Relaxed crystal structures

Ba2CdO2Br2 (C2/m), relaxed in r2SCAN+rVV10:
{"group": "C2/m", "cell": {"a": 12.393, "b": 4.223, "c": 8.02, "beta": 121.96}, "sites": [["Ba", "4i", 0.1945, 0, 0.7577], ["Cd", "2a", 0, 0, 0], ["O", "4i", 0.1827, 0, 0.0695], ["Br", "4i", 0.4337, 0, 0.6605]]}

BaSrSnO4 (I4mm), relaxed in r2SCAN+rVV10:
{"group": "I4mm", "cell": {"a": 4.092, "c": 12.948}, "sites": [["Ba", "2a", 0, 0, 0.353], ["Sr", "2a", 0, 0, 0.6451], ["Sn", "2a", 0, 0, 0.0019], ["O", "4b", 0, 0.5, 0.0069], ["O", "2a", 0, 0, 0.1601], ["O", "2a", 0, 0, 0.8409]]}

BaIn2O4 (Pnma), relaxed in r2SCAN+rVV10:
{"group": "Pnma", "cell": {"a": 10.116, "b": 3.319, "c": 11.714}, "sites": [["Ba", "4c", 0.7547, 0.25, 0.6514], ["In", "4c", 0.4211, 0.25, 0.1066], ["In", "4c", 0.4293, 0.25, 0.6093], ["O", "4c", 0.2071, 0.25, 0.153], ["O", "4c", 0.1148, 0.25, 0.4849], ["O", "4c", 0.5208, 0.25, 0.7823], ["O", "4c", 0.4284, 0.25, 0.4253]]}

Ba2ScIn3O8 (P21/c), relaxed in r2SCAN+rVV10:
{"group": "P2_1/c", "cell": {"a": 6.598, "b": 11.626, "c": 10.115, "beta": 89.87}, "sites": [["Ba", "4e", 0.1255, 0.6526, 0.7565], ["Ba", "4e", 0.6257, 0.65, 0.7525], ["In", "4e", 0.1242, 0.1076, 0.42], ["In", "4e", 0.6265, 0.1076, 0.4207], ["Sc", "4e", 0.1212, 0.607, 0.4326], ["In", "4e", 0.6231, 0.6092, 0.4271], ["O", "4e", 0.1201, 0.1511, 0.2051], ["O", "4e", 0.6325, 0.1502, 0.2058], ["O", "4e", 0.1249, 0.4839, 0.1137], ["O", "4e", 0.6244, 0.4849, 0.1149], ["O", "4e", 0.1245, 0.7781, 0.5215], ["O", "4e", 0.6251, 0.7809, 0.5202], ["O", "4e", 0.1186, 0.429, 0.4295], ["O", "4e", 0.6307, 0.4252, 0.4307]]}

BaInGaO4 (Pnma), relaxed in r2SCAN+rVV10:
{"group": "Pnma", "cell": {"a": 9.995, "b": 3.221, "c": 11.222}, "sites": [["Ba", "4c", 0.7556, 0.25, 0.6523], ["In", "4c", 0.4171, 0.25, 0.1113], ["Ga", "4c", 0.4373, 0.25, 0.6037], ["O", "4c", 0.1919, 0.25, 0.1426], ["O", "4c", 0.113, 0.25, 0.4851], ["O", "4c", 0.5192, 0.25, 0.7704], ["O", "4c", 0.4323, 0.25, 0.4311]]}
